Relaxed point defects in SrO (Fm-3m)

Each is one defect in a periodic cell, named by the atoms that it adds and removes. Nearby atoms may have rearranged, and its site needn't be the most stable one. Unless it was free, the lattice is the bulk crystal's, which may come from another functional.

One O vacancy (O26Sr27, charge +2), relaxed in r2SCAN:
53
Lattice="-7.7398 0 7.7398 0 7.7398 7.7398 -7.7398 7.7398 0" pbc="T T T"
O -2.581 2.583 2.573
Sr -0.189 2.576 2.573
O -5.158 5.159 2.572
Sr -5.161 7.555 2.578
O -7.697 7.779 2.573
O -7.725 5.146 5.144
O -2.59 5.15 5.145
O -10.329 7.75 5.143
O -5.157 7.783 5.114
O -7.696 10.317 5.11
O -5.16 2.583 5.158
Sr -10.312 5.16 5.156
Sr -5.159 5.171 5.161
Sr -7.739 7.734 5.155
Sr -10.311 10.321 5.162
Sr -5.159 10.318 5.337
Sr -5.158 2.579 7.553
O -10.33 5.147 7.744
Sr -7.742 5.164 7.732
Sr -2.576 5.16 7.733
Sr -10.317 7.736 7.732
Sr -5.16 7.73 7.726
O -2.592 7.747 7.743
O -7.73 7.751 7.742
Sr -7.749 10.321 7.725
O -5.158 10.32 7.733
O -7.728 12.889 7.745
O -7.693 2.581 7.775
O -5.158 5.115 7.775
O -12.9 7.782 7.779
O -10.361 10.318 7.776
O -7.696 5.115 10.313
Sr -10.31 5.168 10.315
Sr -5.158 5.346 10.312
Sr -7.746 7.731 10.314
O -5.159 7.739 10.314
O -10.36 7.782 10.314
Sr -10.13 10.323 10.316
O -7.736 10.317 10.312
Sr -5.158 10.317 10.317
O -10.362 12.86 10.314
Sr -7.75 12.908 10.316
Sr -10.308 15.473 10.311
Sr -7.742 5.162 12.897
Sr -10.317 7.738 12.895
O -7.73 7.748 12.883
O -10.363 10.32 12.851
Sr -7.749 10.318 12.902
O -12.895 12.857 12.851
Sr -12.9 15.472 12.903
Sr -7.743 7.74 15.471
Sr -10.306 10.316 15.466
Sr -12.9 12.911 15.463

One O vacancy (O26Sr27, charge +1, atomic moments summing to 0.2 μB), relaxed in r2SCAN:
53
Lattice="-7.7398 0 7.7398 0 7.7398 7.7398 -7.7398 7.7398 0" pbc="T T T"
O -2.576 2.579 2.573
Sr -0.114 2.582 2.573
O -5.16 5.161 2.573
Sr -5.156 7.624 2.574
O -7.72 7.758 2.574
O -7.733 5.154 5.148
O -2.584 5.152 5.148
O -10.324 7.744 5.149
O -5.158 7.758 5.136
O -7.72 10.32 5.135
O -5.158 2.58 5.158
Sr -5.158 5.166 5.159
Sr -7.74 7.738 5.155
Sr -10.313 10.318 5.16
Sr -5.159 10.32 5.271
Sr -5.159 2.58 7.62
O -10.324 5.155 7.74
Sr -7.741 5.161 7.731
Sr -2.578 5.161 7.734
Sr -10.317 7.738 7.731
O -7.734 7.744 7.74
Sr -5.159 7.734 7.728
O -2.585 7.745 7.739
Sr -7.744 10.319 7.728
O -5.158 10.32 7.733
O -7.734 12.893 7.738
O -7.72 2.58 7.751
O -5.16 5.142 7.751
O -12.898 7.759 7.752
O -10.338 10.32 7.753
O -7.72 5.141 10.313
Sr -10.312 5.167 10.314
Sr -5.161 5.272 10.313
Sr -7.745 7.733 10.314
O -5.157 7.735 10.314
O -10.337 7.759 10.314
Sr -10.205 10.318 10.314
O -7.742 10.321 10.313
Sr -5.159 10.318 10.316
O -10.337 12.881 10.314
Sr -7.744 12.905 10.314
Sr -10.313 15.474 10.314
Sr -7.74 5.162 12.897
Sr -10.316 7.736 12.897
O -7.733 7.745 12.888
O -10.337 10.318 12.875
Sr -7.744 10.32 12.899
O -12.898 12.881 12.874
Sr -10.317 12.899 12.894
Sr -12.898 15.474 12.9
Sr -7.741 7.737 15.473
Sr -10.313 10.32 15.467
Sr -12.899 12.906 15.467

One Sr vacancy (O27Sr26, charge -2), relaxed in r2SCAN:
53
Lattice="-7.7398 0 7.7398 0 7.7398 7.7398 -7.7398 7.7398 0" pbc="T T T"
Sr -2.521 2.519 0.001
Sr -0.003 2.518 2.518
Sr -5.221 7.739 2.52
O -2.586 2.58 2.583
O -5.16 5.156 2.582
O -7.742 7.737 2.786
O -5.162 2.58 5.16
O -7.74 5.149 5.151
Sr -10.315 5.162 5.166
Sr -5.166 5.164 5.165
O -2.582 5.155 5.159
Sr -0.003 5.217 5.219
O -10.33 7.736 5.153
Sr -7.743 7.738 5.18
O -5.154 7.737 5.151
Sr -2.525 7.737 5.218
Sr -10.317 10.31 5.168
O -7.742 10.327 5.15
Sr -5.167 10.312 5.166
O -7.741 2.783 7.738
O -5.153 5.148 7.74
O -10.33 5.152 7.74
Sr -7.744 5.177 7.741
Sr -2.524 5.216 7.74
O -12.696 7.735 7.739
Sr -10.3 7.741 7.741
O -7.741 7.738 7.739
Sr -5.182 7.737 7.739
O -2.787 7.738 7.74
Sr -12.959 10.258 7.741
O -10.331 10.328 7.741
Sr -7.742 10.3 7.741
O -5.153 10.323 7.74
O -7.741 12.695 7.738
Sr -5.224 12.956 7.741
O -7.742 5.148 10.329
Sr -10.317 5.163 10.314
Sr -5.169 5.164 10.314
O -10.33 7.737 10.329
Sr -7.741 7.738 10.299
O -5.152 7.737 10.328
Sr -2.521 7.738 10.26
O -12.901 10.32 10.323
Sr -10.317 10.311 10.315
O -7.744 10.327 10.328
Sr -5.171 10.311 10.314
O -10.324 12.896 10.321
Sr -7.743 12.957 10.26
O -7.742 7.737 12.696
O -10.324 10.319 12.899
O -12.9 12.896 12.899
Sr -5.221 7.739 12.957
Sr -7.743 10.256 12.959

One Sr vacancy (O27Sr26, charge -1, atomic moments summing to 0.9 μB), relaxed in r2SCAN:
53
Lattice="-7.7398 0 7.7398 0 7.7398 7.7398 -7.7398 7.7398 0" pbc="T T T"
Sr -7.743 5.218 2.547
Sr -10.262 7.734 2.548
Sr -5.221 7.74 2.546
Sr -7.742 10.26 2.546
O -2.581 2.573 2.571
O -5.164 5.161 2.572
Sr -2.58 5.157 2.584
O -7.742 7.739 2.782
O -5.164 2.575 5.167
O -7.742 5.147 5.162
Sr -10.317 5.162 5.159
Sr -5.166 5.16 5.161
O -2.581 5.16 5.166
O -10.333 7.738 5.163
Sr -7.742 7.738 5.165
O -5.15 7.738 5.161
Sr -10.319 10.314 5.16
O -7.743 10.328 5.161
Sr -5.167 10.313 5.16
O -7.737 2.785 7.74
O -10.326 5.156 7.741
Sr -7.751 5.178 7.74
O -5.161 5.154 7.738
Sr -2.548 5.194 7.741
O -12.693 7.74 7.739
Sr -10.3 7.732 7.741
O -7.741 7.738 7.741
Sr -5.182 7.742 7.74
O -2.789 7.735 7.741
Sr -12.936 10.281 7.742
O -10.323 10.321 7.738
Sr -7.733 10.298 7.74
O -5.157 10.319 7.742
Sr -2.543 10.282 7.738
O -7.747 12.691 7.74
Sr -5.202 12.934 7.738
O -7.744 5.148 10.319
Sr -5.168 5.165 10.315
O -10.332 7.733 10.319
Sr -7.742 7.738 10.316
O -5.151 7.741 10.318
O -12.902 10.319 10.317
Sr -10.317 10.309 10.315
O -7.741 10.328 10.318
Sr -5.165 10.317 10.325
O -10.322 12.895 10.316
O -7.741 7.737 12.699
Sr -7.742 5.218 12.934
Sr -10.261 7.738 12.934
Sr -5.222 7.737 12.933
O -10.322 10.317 12.905
Sr -7.743 10.257 12.934
O -12.902 12.898 12.905

One interstitial Sr atom (O27Sr28, charge +2), relaxed in r2SCAN:
55
Lattice="-7.7398 0 7.7398 0 7.7398 7.7398 -7.7398 7.7398 0" pbc="T T T"
Sr -2.572 2.57 0.016
Sr -5.17 5.164 0.018
Sr -7.737 7.738 0
Sr -2.57 0.018 2.574
Sr -5.145 2.595 2.599
O -2.572 2.568 2.567
Sr -0.022 2.567 2.575
Sr -2.594 5.141 2.6
Sr -7.714 5.166 2.572
O -5.165 5.168 2.569
O -7.74 7.737 2.592
Sr -5.169 7.717 2.573
Sr -2.593 2.592 5.142
Sr -5.145 5.142 5.143
Sr -7.741 7.737 5.138
Sr -5.171 0.021 5.172
Sr -7.714 2.568 5.172
O -5.166 2.57 5.173
O -7.706 5.177 5.18
O -2.572 5.166 5.175
Sr -0.022 5.167 5.169
O -5.181 7.703 5.182
Sr -2.572 7.715 5.17
O -10.302 7.771 5.181
O -7.773 10.298 5.183
Sr -10.045 5.431 5.437
Sr -5.433 10.043 5.437
O -7.741 2.592 7.742
Sr -5.17 2.566 7.723
Sr -7.741 5.136 7.739
O -5.179 5.174 7.706
Sr -2.572 5.168 7.725
O -12.884 7.735 7.741
Sr -10.34 7.737 7.739
O -7.738 7.738 7.742
Sr -5.136 7.737 7.741
O -2.591 7.739 7.741
O -10.3 10.298 7.704
Sr -7.738 10.34 7.741
O -7.741 12.884 7.739
O -10.302 5.177 7.777
O -5.178 10.298 7.777
Sr -5.44 5.44 10.043
Sr -10.038 10.036 10.041
O -7.776 5.176 10.301
O -10.299 7.7 10.3
Sr -7.74 7.737 10.342
O -5.179 7.776 10.303
O -12.93 10.287 10.296
O -7.703 10.296 10.302
O -10.286 12.925 10.298
Sr -11.61 11.608 11.6
O -7.741 7.738 12.886
O -10.292 10.293 12.919
O -12.925 12.924 12.921

O in place of one Sr atom (O28Sr26, charge -2), loosely relaxed in r2SCAN:
54
Lattice="-7.7398 0 7.7398 0 7.7398 7.7398 -7.7398 7.7398 0" pbc="T T T"
Sr -7.708 5.219 2.5
Sr -10.215 7.729 2.509
O -2.559 2.558 2.558
O -5.127 5.143 2.574
O -7.692 7.728 2.805
O -5.127 2.573 5.143
Sr -10.292 5.148 5.149
O -7.725 5.137 5.138
O -10.312 7.728 5.125
Sr -10.291 10.307 5.148
O -7.724 10.316 5.143
Sr -7.709 2.495 5.224
Sr -5.149 5.161 5.163
O -2.556 5.158 5.159
Sr -7.74 7.727 5.163
O -5.147 7.73 5.155
Sr -5.148 10.301 5.157
Sr -10.217 2.509 7.728
O -7.689 2.805 7.731
O -10.314 5.124 7.728
Sr -7.742 5.164 7.726
O -5.148 5.154 7.73
O -12.682 7.726 7.728
Sr -10.302 7.734 7.732
O -7.779 7.724 7.728
Sr -5.338 7.731 7.73
O -3.078 7.727 7.736
O -1.592 7.744 7.712
Sr -12.938 10.26 7.728
O -10.312 10.337 7.727
Sr -7.734 10.293 7.732
O -5.148 10.302 7.727
O -7.696 12.649 7.729
Sr -10.216 12.954 7.729
Sr -15.45 10.24 10.24
Sr -10.292 5.148 10.308
O -7.724 5.14 10.316
Sr -5.147 5.16 10.299
Sr -12.942 7.729 10.257
O -10.311 7.728 10.337
Sr -7.739 7.731 10.293
O -5.145 7.728 10.302
O -12.869 10.313 10.312
Sr -10.293 10.308 10.307
O -7.726 10.32 10.322
Sr -5.15 10.297 10.297
O -10.294 12.901 10.299
O -7.69 7.728 12.65
O -10.296 10.3 12.899
O -12.867 12.885 12.886
Sr -12.942 15.469 12.938
Sr -10.221 7.729 12.953
Sr -15.448 12.961 12.957
Sr -12.944 12.939 15.47

O in place of one Sr atom (O28Sr26, charge -4), loosely relaxed in r2SCAN:
54
Lattice="-7.7398 0 7.7398 0 7.7398 7.7398 -7.7398 7.7398 0" pbc="T T T"
Sr -2.528 2.529 0.022
Sr -5.217 5.216 0.015
Sr -2.533 0.022 2.534
Sr -0.006 2.541 2.537
Sr -7.727 5.214 2.536
Sr -5.21 7.744 2.537
O -2.576 2.6 2.6
O -5.149 5.168 2.592
O -7.716 7.771 2.792
O -2.742 5.001 5.005
Sr -5.209 0.015 5.212
Sr -7.729 2.531 5.214
O -5.149 2.594 5.174
Sr -10.299 5.174 5.175
O -7.739 5.171 5.173
Sr -5.153 5.164 5.167
O -10.319 7.74 5.168
Sr -7.753 7.74 5.171
O -5.189 7.747 5.161
Sr -10.313 10.33 5.172
O -7.736 10.301 5.155
Sr -5.171 10.32 5.198
Sr -2.467 7.745 5.29
O -1.114 6.66 6.645
Sr -5.203 2.545 7.749
O -10.325 5.165 7.74
Sr -7.758 5.166 7.74
O -5.193 5.164 7.746
Sr -2.458 5.304 7.746
Sr -10.311 7.734 7.736
O -7.786 7.695 7.699
Sr -5.251 7.744 7.741
Sr -7.742 10.233 7.733
O -5.152 10.34 7.733
O -7.712 2.788 7.769
O -12.693 7.773 7.77
O -10.323 10.301 7.751
O -3.025 7.977 7.979
O -7.523 12.469 7.964
Sr -7.746 7.737 10.236
Sr -10.311 5.172 10.333
O -7.732 5.158 10.301
Sr -5.164 5.195 10.319
O -5.152 7.726 10.334
O -10.325 7.754 10.301
O -12.893 10.339 10.343
Sr -10.299 10.327 10.323
O -7.759 10.333 10.328
Sr -5.181 10.298 10.306
O -10.319 12.909 10.369
O -7.509 7.967 12.467
O -10.323 10.367 12.909
O -12.848 12.902 12.903
Sr -7.739 5.312 13.045

O in place of one Sr atom (O28Sr26, charge -1, atomic moments summing to 0.9 μB), loosely relaxed in r2SCAN:
54
Lattice="-7.7398 0 7.7398 0 7.7398 7.7398 -7.7398 7.7398 0" pbc="T T T"
O -2.56 2.556 2.559
O -5.145 5.153 2.571
Sr -10.27 7.729 2.617
O -7.752 7.729 2.783
O -5.144 2.565 5.146
O -7.728 5.15 5.145
O -10.319 7.728 5.141
O -7.731 10.307 5.145
Sr -7.726 2.527 5.214
Sr -10.301 5.151 5.16
Sr -5.149 5.151 5.156
O -2.56 5.162 5.157
Sr -12.936 7.729 5.221
Sr -7.737 7.728 5.165
O -5.142 7.728 5.168
Sr -10.306 10.308 5.156
Sr -5.153 10.307 5.155
Sr -10.225 2.562 7.726
O -7.693 2.822 7.731
O -10.298 5.129 7.728
Sr -7.731 5.179 7.73
O -5.137 5.179 7.727
O -12.679 7.728 7.728
Sr -10.29 7.73 7.731
O -7.729 7.724 7.733
Sr -5.277 7.73 7.73
O -2.933 7.728 7.731
O -1.498 7.739 7.708
Sr -12.933 10.266 7.729
O -10.3 10.329 7.727
Sr -7.728 10.277 7.731
O -5.138 10.277 7.729
O -7.697 12.632 7.728
Sr -10.225 12.899 7.73
Sr -12.938 7.731 10.235
Sr -15.459 10.264 10.246
Sr -7.725 12.931 10.246
Sr -10.307 5.15 10.299
O -7.732 5.149 10.317
Sr -5.153 5.154 10.3
O -10.317 7.73 10.319
Sr -7.736 7.727 10.296
O -5.142 7.731 10.291
O -12.879 10.306 10.312
Sr -10.3 10.31 10.298
O -7.727 10.305 10.318
Sr -5.148 10.308 10.304
O -10.303 12.903 10.302
O -7.753 7.729 12.679
Sr -10.276 7.732 12.84
O -10.305 10.299 12.895
O -12.88 12.892 12.884
Sr -15.458 12.931 12.951
Sr -12.933 12.934 15.468

O in place of one Sr atom (O28Sr26, charge -3, atomic moments summing to 0.9 μB), loosely relaxed in r2SCAN:
54
Lattice="-7.7398 0 7.7398 0 7.7398 7.7398 -7.7398 7.7398 0" pbc="T T T"
Sr -5.215 5.198 0.029
Sr -5.252 7.736 2.506
O -2.579 2.585 2.613
O -5.151 5.15 2.609
Sr -2.57 5.143 2.574
Sr -7.73 5.183 2.556
Sr -10.285 7.744 2.579
Sr -7.738 10.273 2.552
O -7.744 7.734 2.788
O -2.622 5.132 5.127
O -5.154 2.579 5.173
Sr -10.306 5.128 5.184
O -7.744 5.124 5.166
Sr -5.168 5.14 5.193
Sr -12.924 7.739 5.223
O -10.327 7.727 5.17
Sr -7.752 7.73 5.173
O -5.183 7.735 5.153
Sr -10.304 10.347 5.202
O -7.748 10.315 5.168
Sr -5.196 10.337 5.172
O -0.855 7.372 6.69
O -10.332 5.126 7.744
Sr -7.756 5.155 7.735
O -5.172 5.152 7.749
Sr -2.379 5.414 7.71
Sr -10.315 7.726 7.734
O -7.784 7.709 7.692
Sr -5.251 7.731 7.742
Sr -12.933 10.285 7.748
O -10.322 10.309 7.749
Sr -7.753 10.272 7.736
O -5.158 10.318 7.736
O -7.711 2.787 7.786
O -12.698 7.742 7.756
Sr -2.49 10.159 7.756
O -7.664 12.587 7.848
O -2.979 7.776 7.947
Sr -7.75 7.727 10.212
O -7.745 5.142 10.319
Sr -5.164 5.185 10.317
O -10.344 7.741 10.304
O -5.16 7.734 10.337
O -12.892 10.325 10.331
Sr -10.307 10.348 10.296
O -7.75 10.313 10.337
Sr -5.175 10.286 10.318
O -10.312 12.903 10.34
O -7.555 7.771 12.473
Sr -10.33 7.759 12.886
O -10.34 10.315 12.899
O -12.885 12.897 12.922
Sr -7.75 10.146 13.017
Sr -7.752 5.378 13.062

Sr in place of one O atom (O26Sr28, charge +2), relaxed in r2SCAN:
54
Lattice="-7.7398 0 7.7398 0 7.7398 7.7398 -7.7398 7.7398 0" pbc="T T T"
O -2.622 2.603 2.601
O -5.14 5.117 2.597
Sr -7.731 5.157 2.604
O -7.754 7.724 2.618
Sr -10.321 7.751 2.603
Sr -0.292 2.877 2.868
Sr -4.856 7.445 2.874
O -5.136 2.605 5.115
Sr -7.733 2.605 5.16
Sr -10.299 5.175 5.176
O -7.708 5.173 5.175
Sr -5.165 5.172 5.169
O -2.566 5.17 5.167
Sr -12.875 7.749 5.159
O -5.124 7.726 5.217
O -10.307 7.767 5.175
Sr -7.731 7.751 5.192
Sr -10.308 10.309 5.172
O -7.755 10.358 5.216
Sr -5.138 10.344 5.256
Sr -4.876 2.862 7.449
Sr -0.271 7.471 7.47
Sr -10.319 2.604 7.747
O -7.739 2.615 7.737
Sr -12.878 5.157 7.745
Sr -7.733 5.197 7.746
O -5.128 5.214 7.719
O -12.859 7.733 7.734
Sr -10.278 7.75 7.745
O -7.729 7.747 7.746
O -2.608 7.738 7.74
O -5.137 10.34 7.746
O -10.264 10.352 7.721
O -7.742 12.872 7.74
O -10.309 5.173 7.772
Sr -5.157 7.762 7.762
Sr -7.715 10.32 7.762
Sr -10.314 12.905 7.779
Sr -14.175 9.036 9.056
Sr -10.308 5.174 10.31
Sr -5.139 5.252 10.341
O -5.137 7.745 10.338
Sr -7.716 7.762 10.317
Sr -10.226 10.342 10.341
O -7.734 10.341 10.338
Sr -5.165 10.313 10.316
O -10.309 12.911 10.326
O -7.756 5.22 10.358
O -10.257 7.726 10.355
O -7.737 7.742 12.87
Sr -10.309 7.774 12.913
O -10.308 10.32 12.908
Sr -15.44 12.91 12.913
O -12.895 12.913 12.907

Sr in place of one O atom (O26Sr28, charge +4), relaxed in r2SCAN:
54
Lattice="-7.7398 0 7.7398 0 7.7398 7.7398 -7.7398 7.7398 0" pbc="T T T"
O -2.747 2.578 2.571
O -5.164 4.992 2.569
O -7.492 7.985 2.582
Sr -0.53 2.799 2.794
Sr -4.94 7.205 2.799
O -5.165 2.575 4.982
O -2.604 5.142 5.133
Sr -12.88 7.737 5.145
O -5.125 7.773 5.137
O -7.707 10.35 5.136
Sr -10.295 5.187 5.179
O -7.691 5.17 5.164
Sr -5.17 5.176 5.167
O -10.307 7.79 5.166
Sr -7.713 7.762 5.186
Sr -10.305 10.314 5.169
Sr -5.143 10.337 5.342
Sr -4.939 2.804 7.196
Sr -12.88 5.149 7.731
Sr -5.148 7.74 7.735
Sr -0.051 7.691 7.685
Sr -7.741 10.336 7.736
O -5.14 10.341 7.692
O -5.124 5.141 7.767
O -10.307 5.173 7.783
Sr -7.712 5.194 7.76
Sr -10.291 7.766 7.761
O -7.715 7.77 7.76
O -2.544 7.779 7.773
O -10.342 10.354 7.772
Sr -10.273 12.945 7.758
O -7.701 12.937 7.772
O -7.494 2.587 7.975
O -12.895 7.98 7.972
Sr -13.705 9.509 9.499
O -7.705 5.141 10.346
Sr -10.306 5.175 10.307
Sr -5.141 5.355 10.331
Sr -7.743 7.739 10.328
O -5.143 7.704 10.335
O -10.342 7.78 10.348
Sr -10.126 10.342 10.334
O -7.777 10.337 10.335
Sr -5.205 10.277 10.265
O -10.331 12.89 10.328
Sr -7.745 12.887 10.332
Sr -10.335 15.476 10.333
Sr -10.274 7.767 12.938
O -7.701 7.778 12.93
O -10.334 10.336 12.881
Sr -7.745 10.338 12.883
Sr -15.457 12.943 12.938
O -12.886 12.886 12.88
Sr -10.334 10.339 15.47

Sr in place of one O atom (O26Sr28, charge -2), loosely relaxed in r2SCAN:
54
Lattice="-7.7398 0 7.7398 0 7.7398 7.7398 -7.7398 7.7398 0" pbc="T T T"
Sr -5.156 2.582 2.575
O -2.61 2.587 2.577
Sr -0.122 2.576 2.576
O -5.153 5.13 2.575
Sr -7.744 5.171 2.576
Sr -5.165 7.624 2.577
O -7.807 7.676 2.575
O -5.158 2.582 5.121
O -7.731 5.153 5.147
O -10.325 7.751 5.146
Sr -7.721 7.759 5.134
Sr -7.74 2.58 5.159
Sr -2.576 2.585 5.162
Sr -5.157 5.166 5.161
O -2.582 5.16 5.154
Sr -12.899 7.739 5.161
O -5.157 7.675 5.222
O -7.802 10.324 5.216
Sr -5.157 10.322 5.28
Sr -5.158 2.582 7.613
Sr -10.317 2.584 7.732
O -7.802 2.584 7.674
Sr -12.896 5.166 7.73
O -10.32 5.159 7.733
O -5.16 5.23 7.671
O -12.895 7.675 7.671
O -7.735 7.746 7.734
Sr -5.16 7.739 7.731
O -2.586 7.749 7.743
O -10.253 10.318 7.676
Sr -7.741 10.321 7.729
O -7.731 12.894 7.744
Sr -7.718 5.142 7.753
Sr -15.46 7.76 7.755
Sr -10.337 7.761 7.75
O -5.16 10.323 7.769
Sr -10.336 12.882 7.756
Sr -10.315 5.166 10.314
O -7.807 5.232 10.318
Sr -5.15 5.278 10.316
O -10.248 7.673 10.313
Sr -7.741 7.739 10.314
O -5.165 7.773 10.316
Sr -12.908 10.322 10.319
Sr -10.195 10.329 10.317
O -7.705 10.318 10.314
O -10.249 12.969 10.315
Sr -10.313 15.474 10.315
O -7.736 7.745 12.893
Sr -10.338 7.764 12.878
Sr -15.46 12.881 12.881
Sr -10.337 12.885 12.873
O -10.253 10.322 12.958
O -12.902 12.97 12.961

Sr in place of one O atom (O26Sr28, charge -4), relaxed in r2SCAN:
54
Lattice="-7.7398 0 7.7398 0 7.7398 7.7398 -7.7398 7.7398 0" pbc="T T T"
O -2.62 2.549 2.576
Sr -5.155 2.579 2.578
Sr -0.175 2.603 2.575
O -5.123 5.088 2.573
Sr -7.735 5.161 2.575
O -7.841 7.649 2.577
Sr -5.2 7.563 2.574
O -5.157 2.581 5.093
O -7.731 5.156 5.134
Sr -7.716 7.773 5.129
Sr -7.732 2.577 5.154
Sr -2.573 2.581 5.153
Sr -5.153 5.158 5.154
O -2.596 5.167 5.155
O -10.329 7.755 5.155
O -7.819 10.347 5.236
O -5.176 7.629 5.269
Sr -5.165 10.329 5.349
Sr -5.165 2.588 7.545
O -5.181 5.246 7.647
O -12.915 7.63 7.622
O -10.211 10.341 7.628
Sr -10.314 2.58 7.738
O -7.82 2.607 7.651
Sr -7.723 5.149 7.744
O -10.335 5.166 7.739
Sr -5.155 7.735 7.739
O -7.744 7.761 7.739
O -2.591 7.754 7.735
Sr -7.733 10.319 7.733
Sr -15.457 7.775 7.766
Sr -10.365 7.79 7.795
O -5.159 10.323 7.801
Sr -10.348 12.88 7.764
O -7.732 12.897 7.755
Sr -10.31 5.154 10.317
O -7.799 5.22 10.317
Sr -5.181 5.328 10.316
O -10.156 7.58 10.314
Sr -7.73 7.731 10.317
Sr -2.58 7.74 10.314
O -5.126 7.781 10.316
Sr -12.925 10.344 10.316
O -7.661 10.285 10.312
Sr -10.13 10.367 10.315
O -10.228 13 10.317
Sr -10.365 7.791 12.834
Sr -5.155 7.736 12.891
O -7.744 7.76 12.895
Sr -15.464 12.888 12.886
Sr -10.349 12.881 12.87
O -10.21 10.343 13.003
O -12.923 12.985 12.981
Sr -12.893 12.897 15.474

Sr in place of one O atom (O26Sr28, charge +3, atomic moments summing to 0.3 μB), relaxed in r2SCAN:
54
Lattice="-7.7398 0 7.7398 0 7.7398 7.7398 -7.7398 7.7398 0" pbc="T T T"
O -2.654 2.611 2.601
O -5.133 5.087 2.6
Sr -7.729 5.169 2.605
Sr -10.311 7.754 2.608
O -7.679 7.801 2.597
Sr -0.394 2.879 2.865
Sr -4.86 7.347 2.865
O -5.13 2.609 5.084
Sr -7.728 2.613 5.163
Sr -10.292 5.188 5.179
O -7.696 5.181 5.176
Sr -5.163 5.184 5.18
O -2.573 5.168 5.154
Sr -12.868 7.751 5.161
O -10.299 7.784 5.18
Sr -7.719 7.761 5.199
O -5.122 7.758 5.188
Sr -10.295 10.318 5.178
O -7.722 10.359 5.189
Sr -5.128 10.351 5.296
Sr -4.875 2.867 7.349
Sr -0.189 7.553 7.545
Sr -10.313 2.611 7.742
Sr -12.868 5.169 7.745
O -5.121 5.197 7.749
O -10.285 10.358 7.747
O -5.131 10.351 7.731
O -7.723 12.907 7.749
O -7.67 2.604 7.806
O -10.298 5.181 7.777
Sr -7.719 5.212 7.753
O -12.878 7.812 7.804
Sr -10.27 7.76 7.756
O -7.716 7.765 7.755
Sr -5.143 7.766 7.758
O -2.573 7.756 7.752
Sr -7.715 10.337 7.76
Sr -10.285 12.933 7.777
Sr -14.041 9.179 9.186
Sr -10.294 5.189 10.309
Sr -5.129 5.301 10.345
O -5.131 7.737 10.341
Sr -7.714 7.765 10.328
O -7.744 10.349 10.344
Sr -5.167 10.313 10.309
Sr -10.179 10.354 10.343
O -10.31 12.912 10.329
O -7.723 5.199 10.353
O -10.28 7.76 10.355
Sr -10.283 7.786 12.933
O -7.722 7.758 12.9
O -10.308 10.337 12.902
Sr -15.434 12.937 12.931
O -12.882 12.91 12.903

Sr in place of one O atom (O26Sr28, charge +1, atomic moments summing to 0.4 μB), loosely relaxed in r2SCAN:
54
Lattice="-7.7398 0 7.7398 0 7.7398 7.7398 -7.7398 7.7398 0" pbc="T T T"
O -2.623 2.602 2.595
O -5.137 5.12 2.598
Sr -7.732 5.165 2.598
Sr -10.31 7.749 2.602
O -7.733 7.751 2.631
Sr -0.285 2.864 2.878
Sr -4.878 7.452 2.872
Sr -5.14 0.007 5.148
Sr -7.734 2.595 5.149
O -5.135 2.607 5.114
Sr -10.302 5.176 5.18
O -7.716 5.171 5.177
Sr -5.172 5.165 5.17
O -2.577 5.161 5.168
Sr -7.726 7.75 5.201
O -5.113 7.717 5.226
O -10.304 7.763 5.177
Sr -10.313 10.305 5.169
O -7.759 10.366 5.232
Sr -5.142 10.335 5.256
Sr -4.859 2.878 7.466
Sr -0.216 7.536 7.51
O -7.785 2.537 7.661
Sr -10.314 2.592 7.747
Sr -12.884 5.164 7.75
O -5.098 5.247 7.694
O -12.922 7.711 7.668
O -2.597 7.737 7.745
O -5.141 10.337 7.738
O -10.229 10.372 7.698
O -7.738 12.891 7.744
Sr -7.708 5.147 7.771
O -10.303 5.174 7.767
O -7.742 7.735 7.752
Sr -10.325 7.766 7.77
Sr -5.162 7.757 7.76
Sr -7.716 10.324 7.765
Sr -10.291 12.924 7.778
Sr -14.104 9.117 9.094
Sr -10.312 5.166 10.31
Sr -5.16 5.227 10.328
O -5.132 7.735 10.324
Sr -7.72 7.753 10.32
Sr -10.249 10.321 10.33
O -7.746 10.343 10.327
Sr -5.166 10.317 10.314
O -10.311 12.908 10.33
O -7.793 5.234 10.383
O -10.245 7.692 10.378
O -7.735 7.74 12.876
Sr -10.295 7.773 12.919
O -10.321 10.328 12.9
Sr -15.446 12.925 12.92
O -12.891 12.902 12.906

Sr in place of one O atom (O26Sr28, charge -1, atomic moments summing to 0.5 μB), relaxed in r2SCAN:
54
Lattice="-7.7398 0 7.7398 0 7.7398 7.7398 -7.7398 7.7398 0" pbc="T T T"
Sr -5.16 2.585 2.577
O -2.605 2.588 2.578
Sr -0.169 2.576 2.588
O -5.152 5.143 2.571
Sr -7.744 5.165 2.577
Sr -5.164 7.57 2.576
O -7.789 7.69 2.566
O -5.155 2.582 5.129
O -7.73 5.161 5.144
Sr -7.718 7.759 5.135
Sr -7.741 2.581 5.163
Sr -5.16 5.165 5.164
O -2.581 5.162 5.15
Sr -12.902 7.739 5.165
O -10.324 7.746 5.15
O -5.143 7.691 5.205
Sr -10.316 10.323 5.162
O -7.797 10.328 5.211
Sr -5.171 10.32 5.324
Sr -5.146 2.583 7.571
Sr -7.734 0.02 7.742
Sr -10.314 2.586 7.727
O -7.794 2.581 7.683
Sr -7.731 5.141 7.739
O -10.323 5.165 7.74
O -5.173 5.212 7.686
O -12.909 7.694 7.694
O -7.737 7.742 7.742
Sr -5.158 7.737 7.726
O -2.588 7.745 7.746
Sr -10.338 7.759 7.749
O -10.259 10.318 7.68
Sr -7.74 10.321 7.728
O -7.733 12.898 7.739
O -5.161 10.321 7.764
Sr -10.339 12.886 7.758
Sr -10.31 5.168 10.313
O -7.78 5.204 10.302
Sr -5.152 5.336 10.315
O -10.276 7.7 10.328
Sr -7.746 7.736 10.319
O -5.163 7.765 10.319
Sr -12.899 10.322 10.317
Sr -10.15 10.327 10.303
O -7.715 10.315 10.312
O -10.267 12.952 10.326
Sr -10.312 15.477 10.313
O -7.733 7.741 12.891
Sr -10.325 7.763 12.891
O -10.261 10.323 12.947
Sr -15.459 12.887 12.88
O -12.888 12.949 12.937
Sr -10.324 12.885 12.889
Sr -12.895 12.903 15.465
